Relaxed structures from a DFT study of these cases:
- Si in place of one Co atom 0.1 Å below the Co/Si-terminated CoSi(100) surface
- Si in place of one Co atom 0.9 Å below the Co/Si-terminated CoSi(100) surface
- Si in place of one Co atom 3.0 Å below the Co/Si-terminated CoSi(100) surface
- Si in place of one Co atom 4.3 Å below the Co/Si-terminated CoSi(100) surface

They can include metastable forms, forms that only their symmetry keeps from distorting, and reference structures, such as a clean host or a free molecule. Many lattices were held, and may come from another functional. Learned potentials proposed many of the starting structures, and made any amorphous part.

A slab (39 Co and 41 Si atoms), relaxed in rev-vdW-DF2 with the first 24 atoms held:
80
Lattice="8.833 0 0 0 8.833 0 0 0 23.3" pbc="T T F"
Co 3.776 1.568 5.5
Co 8.193 1.568 5.5
Co 3.776 5.985 5.5
Co 8.193 5.985 5.5
Si 2.903 3.722 5.555
Si 7.319 3.722 5.555
Si 2.903 8.139 5.555
Si 7.319 8.139 5.555
Si 1.514 1.514 6.374
Si 5.93 1.514 6.374
Co 0.64 3.776 6.428
Co 5.056 3.776 6.428
Si 1.514 5.93 6.374
Si 5.93 5.93 6.374
Co 0.64 8.193 6.428
Co 5.056 8.193 6.428
Co 2.848 2.848 7.708
Co 7.265 2.848 7.708
Co 2.848 7.265 7.708
Co 7.265 7.265 7.708
Si 3.722 0.695 7.763
Si 8.139 0.695 7.763
Si 3.722 5.111 7.763
Si 8.139 5.111 7.763
Co 1.575 0.629 8.629
Co 5.992 0.63 8.634
Si 0.686 2.892 8.56
Si 5.106 2.892 8.564
Co 1.575 5.05 8.631
Co 5.99 5.052 8.633
Si 0.688 7.306 8.565
Si 5.102 7.309 8.566
Co 3.781 1.55 9.921
Co 8.195 1.554 9.924
Co 3.774 5.971 9.929
Co 8.193 5.973 9.926
Si 2.911 3.712 9.961
Si 7.318 3.711 9.968
Si 2.901 8.121 9.976
Si 7.318 8.126 9.975
Si 1.522 1.498 10.766
Si 5.934 1.502 10.789
Co 0.644 3.773 10.817
Co 5.062 3.759 10.823
Si 1.513 5.916 10.794
Si 5.93 5.926 10.787
Co 0.642 8.169 10.835
Co 5.055 8.176 10.84
Co 2.859 2.845 12.102
Co 7.268 2.841 12.123
Co 2.826 7.242 12.134
Co 7.27 7.26 12.128
Si 3.729 0.673 12.193
Si 8.136 0.661 12.207
Si 3.717 5.093 12.197
Si 8.141 5.091 12.202
Si 0.704 2.843 12.907
Co 1.572 0.64 12.99
Co 5.992 0.654 13.029
Si 5.105 2.888 12.982
Co 5.978 5.078 13.001
Si 0.682 7.29 13.007
Si 5.122 7.309 13.01
Co 1.549 4.98 13.109
Co 3.721 1.583 14.329
Co 8.25 1.628 14.327
Co 3.745 5.983 14.332
Si 7.209 3.695 14.436
Co 8.199 5.921 14.356
Si 2.956 3.742 14.493
Si 2.923 8.174 14.51
Si 7.309 8.146 14.561
Co 5.103 3.765 15.12
Co 0.657 8.2 15.098
Co 5.117 8.198 15.121
Si 1.567 1.429 15.205
Si 5.902 1.571 15.206
Si 5.912 5.988 15.192
Si 0.577 3.952 15.306
Si 1.607 6.178 15.263

A slab (39 Co and 41 Si atoms), relaxed in rev-vdW-DF2 with the first 24 atoms held:
80
Lattice="8.833 0 0 0 8.833 0 0 0 23.3" pbc="T T F"
Co 3.776 1.568 5.5
Co 8.193 1.568 5.5
Co 3.776 5.985 5.5
Co 8.193 5.985 5.5
Si 2.903 3.722 5.555
Si 7.319 3.722 5.555
Si 2.903 8.139 5.555
Si 7.319 8.139 5.555
Si 1.514 1.514 6.374
Si 5.93 1.514 6.374
Co 0.64 3.776 6.428
Co 5.056 3.776 6.428
Si 1.514 5.93 6.374
Si 5.93 5.93 6.374
Co 0.64 8.193 6.428
Co 5.056 8.193 6.428
Co 2.848 2.848 7.708
Co 7.265 2.848 7.708
Co 2.848 7.265 7.708
Co 7.265 7.265 7.708
Si 3.722 0.695 7.763
Si 8.139 0.695 7.763
Si 3.722 5.111 7.763
Si 8.139 5.111 7.763
Co 1.575 0.63 8.633
Co 5.993 0.628 8.631
Si 0.69 2.892 8.568
Si 5.105 2.896 8.564
Co 5.993 5.048 8.632
Co 1.575 5.051 8.628
Si 0.688 7.307 8.564
Si 5.103 7.307 8.566
Co 3.782 1.558 9.913
Co 8.199 1.551 9.921
Co 3.776 5.975 9.923
Co 8.193 5.967 9.926
Si 2.902 3.711 9.965
Si 7.319 3.706 9.977
Si 2.91 8.139 9.984
Si 7.317 8.119 9.975
Si 1.522 1.495 10.8
Si 5.933 1.503 10.774
Co 0.645 3.758 10.83
Co 5.053 3.757 10.838
Si 1.52 5.925 10.781
Si 5.924 5.91 10.794
Co 0.646 8.172 10.826
Co 5.058 8.177 10.831
Co 2.867 2.836 12.116
Co 7.247 2.825 12.119
Co 7.242 7.236 12.123
Co 2.853 7.269 12.131
Si 8.152 0.657 12.177
Si 3.735 5.098 12.197
Si 8.124 5.067 12.2
Si 3.758 0.714 12.255
Co 6 0.634 12.991
Si 5.048 2.804 13.02
Si 0.733 2.875 12.985
Co 5.972 5.013 13.037
Co 1.567 5.079 12.981
Si 0.678 7.299 12.979
Si 5.103 7.321 13.021
Co 1.606 0.643 13.062
Co 8.195 1.556 14.27
Co 3.762 5.969 14.331
Co 8.115 5.97 14.323
Si 2.879 3.744 14.454
Si 7.292 3.734 14.551
Si 2.844 8.091 14.562
Si 7.252 8.123 14.568
Si 6.093 1.569 15.102
Co 4.996 3.581 15.133
Co 0.683 3.77 15.064
Co 0.634 8.161 15.071
Co 5.004 8.347 15.131
Si 1.459 5.981 15.155
Si 5.878 5.964 15.189
Si 1.415 1.544 15.288
Si 3.84 1.482 15.867

A slab (39 Co and 41 Si atoms), relaxed in rev-vdW-DF2 with the first 24 atoms held:
80
Lattice="8.833 0 0 0 8.833 0 0 0 23.3" pbc="T T F"
Co 3.776 1.568 5.5
Co 8.193 1.568 5.5
Co 3.776 5.985 5.5
Co 8.193 5.985 5.5
Si 2.903 3.722 5.555
Si 7.319 3.722 5.555
Si 2.903 8.139 5.555
Si 7.319 8.139 5.555
Si 1.514 1.514 6.374
Si 5.93 1.514 6.374
Co 0.64 3.776 6.428
Co 5.056 3.776 6.428
Si 1.514 5.93 6.374
Si 5.93 5.93 6.374
Co 0.64 8.193 6.428
Co 5.056 8.193 6.428
Co 2.848 2.848 7.708
Co 7.265 2.848 7.708
Co 2.848 7.265 7.708
Co 7.265 7.265 7.708
Si 3.722 0.695 7.763
Si 8.139 0.695 7.763
Si 3.722 5.111 7.763
Si 8.139 5.111 7.763
Co 5.973 0.652 8.62
Si 0.685 2.886 8.56
Si 5.099 2.893 8.564
Co 6.001 5.042 8.631
Co 1.563 5.054 8.641
Si 0.686 7.297 8.575
Si 5.101 7.309 8.553
Co 1.568 0.613 8.654
Co 3.79 1.542 9.938
Co 8.191 1.549 9.937
Co 3.776 5.981 9.913
Si 7.31 8.137 9.883
Si 2.913 3.71 9.968
Si 7.315 3.701 9.974
Co 8.168 5.986 9.986
Si 2.921 8.137 9.963
Si 1.535 1.499 10.786
Si 5.944 1.505 10.8
Co 0.664 3.732 10.815
Co 5.059 3.77 10.848
Si 1.506 5.918 10.797
Si 5.915 5.916 10.752
Co 0.522 8.157 10.949
Co 5.141 8.151 10.869
Co 2.866 2.861 12.129
Co 2.862 7.28 12.069
Si 3.758 0.701 12.194
Si 8.239 0.85 12.233
Co 7.231 2.867 12.16
Si 8.189 4.975 12.198
Si 3.731 5.114 12.209
Si 7.277 7.349 12.345
Co 6.101 0.532 13.024
Co 1.616 0.696 13.025
Si 0.744 2.921 13.045
Si 5.119 2.939 13.023
Co 1.58 5.095 13.028
Co 6.029 5.217 12.973
Si 0.9 7.351 13.125
Si 4.926 7.356 13.097
Co 8.152 6.125 14.196
Co 3.759 1.601 14.312
Co 8.14 1.621 14.369
Co 3.671 5.998 14.367
Si 2.893 3.76 14.569
Si 7.302 3.81 14.574
Si 2.885 8.225 14.705
Si 7.293 8.269 14.914
Co 0.67 3.83 15.126
Co 5.11 3.831 15.102
Si 1.484 1.627 15.225
Si 5.891 1.61 15.203
Si 5.864 6.041 15.204
Co 5.077 8.223 15.19
Co 0.685 8.262 15.162
Si 1.437 6.023 15.264

A slab (39 Co and 41 Si atoms), relaxed in rev-vdW-DF2 with the first 24 atoms held:
80
Lattice="8.833 0 0 0 8.833 0 0 0 23.3" pbc="T T F"
Co 3.776 1.568 5.5
Co 8.193 1.568 5.5
Co 3.776 5.985 5.5
Co 8.193 5.985 5.5
Si 2.903 3.722 5.555
Si 7.319 3.722 5.555
Si 2.903 8.139 5.555
Si 7.319 8.139 5.555
Si 1.514 1.514 6.374
Si 5.93 1.514 6.374
Co 0.64 3.776 6.428
Co 5.056 3.776 6.428
Si 1.514 5.93 6.374
Si 5.93 5.93 6.374
Co 0.64 8.193 6.428
Co 5.056 8.193 6.428
Co 2.848 2.848 7.708
Co 7.265 2.848 7.708
Co 2.848 7.265 7.708
Co 7.265 7.265 7.708
Si 3.722 0.695 7.763
Si 8.139 0.695 7.763
Si 3.722 5.111 7.763
Si 8.139 5.111 7.763
Co 1.572 0.631 8.639
Co 5.996 0.629 8.628
Si 0.686 2.894 8.563
Si 5.106 2.899 8.566
Co 1.568 5.054 8.636
Co 5.999 5.057 8.644
Si 0.683 7.317 8.569
Si 5.107 7.306 8.558
Co 3.784 1.552 9.921
Co 8.193 1.556 9.92
Co 3.79 5.979 9.916
Co 8.182 5.99 9.935
Si 2.909 3.715 9.967
Si 7.311 3.704 9.966
Si 2.907 8.129 9.962
Si 7.285 8.089 10.024
Si 1.522 1.504 10.786
Si 5.934 1.497 10.785
Co 0.64 3.757 10.82
Co 5.061 3.774 10.824
Si 1.504 5.931 10.783
Si 5.988 5.993 10.838
Co 5.074 8.169 10.832
Co 0.607 8.179 10.858
Co 2.842 2.847 12.119
Co 7.249 2.851 12.119
Si 8.1 5.124 12.124
Co 2.848 7.267 12.099
Si 3.732 0.679 12.196
Si 8.151 0.701 12.174
Si 3.721 5.098 12.174
Si 5.117 7.287 12.948
Co 1.578 0.64 13.029
Co 6.02 0.622 12.99
Si 0.695 2.917 12.991
Si 5.105 2.9 12.987
Co 1.586 5.075 13.002
Co 5.986 5.082 12.971
Si 0.731 7.315 12.995
Co 8.188 5.953 14.217
Si 7.312 8.011 14.212
Co 3.753 1.564 14.313
Co 8.148 1.593 14.295
Co 3.731 6.007 14.296
Si 2.905 3.74 14.524
Si 7.314 3.753 14.518
Si 2.916 8.172 14.588
Co 0.699 3.796 15.102
Co 5.098 3.801 15.089
Si 5.922 5.971 15.143
Co 0.587 8.244 15.142
Co 5.225 8.172 15.144
Si 1.491 1.589 15.187
Si 5.901 1.633 15.212
Si 1.477 6.025 15.173
Si 7.499 0.18 16.359

A slab (39 Co and 41 Si atoms), relaxed in rev-vdW-DF2 with the first 24 atoms held:
80
Lattice="8.833 0 0 0 8.833 0 0 0 23.3" pbc="T T F"
Co 3.776 1.568 5.5
Co 8.193 1.568 5.5
Co 3.776 5.985 5.5
Co 8.193 5.985 5.5
Si 2.903 3.722 5.555
Si 7.319 3.722 5.555
Si 2.903 8.139 5.555
Si 7.319 8.139 5.555
Si 1.514 1.514 6.374
Si 5.93 1.514 6.374
Co 0.64 3.776 6.428
Co 5.056 3.776 6.428
Si 1.514 5.93 6.374
Si 5.93 5.93 6.374
Co 0.64 8.193 6.428
Co 5.056 8.193 6.428
Co 2.848 2.848 7.708
Co 7.265 2.848 7.708
Co 2.848 7.265 7.708
Co 7.265 7.265 7.708
Si 3.722 0.695 7.763
Si 8.139 0.695 7.763
Si 3.722 5.111 7.763
Si 8.139 5.111 7.763
Si 5.104 7.24 8.441
Si 0.695 7.288 8.547
Co 1.548 0.659 8.63
Si 0.688 2.901 8.566
Si 5.085 2.871 8.559
Co 5.978 5.027 8.629
Co 1.601 5.058 8.663
Co 5.967 0.548 8.759
Co 8.196 1.554 9.943
Co 8.215 5.951 9.948
Si 2.769 8.132 9.949
Si 7.47 8.124 9.908
Co 3.811 1.452 9.985
Si 2.898 3.695 9.977
Si 7.355 3.706 9.961
Co 3.881 6.102 9.972
Si 1.506 1.516 10.822
Si 5.974 1.65 10.806
Co 5.015 3.748 10.832
Co 0.655 3.767 10.844
Si 6.01 5.758 10.806
Si 1.54 5.922 10.83
Co 0.653 8.167 10.89
Si 5.078 8.157 10.867
Co 7.115 7.287 12.034
Co 2.832 2.866 12.142
Co 2.94 7.309 12.118
Si 8.124 0.685 12.222
Co 7.271 2.889 12.168
Si 8.153 5.113 12.232
Si 3.662 0.736 12.296
Si 3.735 5.107 12.251
Co 5.927 0.616 12.941
Si 0.692 2.923 13.037
Si 5.097 2.91 13.042
Co 1.576 5.103 13.039
Si 0.717 7.324 13.046
Co 1.547 0.664 13.06
Co 5.981 5.081 13.057
Si 5.109 7.272 13.21
Co 8.122 1.583 14.325
Co 8.123 6.038 14.315
Co 3.721 1.598 14.378
Co 3.689 5.98 14.398
Si 2.878 3.754 14.596
Si 7.298 3.763 14.572
Si 2.881 8.187 14.638
Si 7.286 8.202 14.602
Co 0.661 3.814 15.137
Co 0.662 8.229 15.138
Si 1.442 1.606 15.23
Si 5.894 1.593 15.215
Co 5.094 3.793 15.153
Si 1.436 6.028 15.229
Co 5.093 8.234 15.207
Si 5.878 5.992 15.288
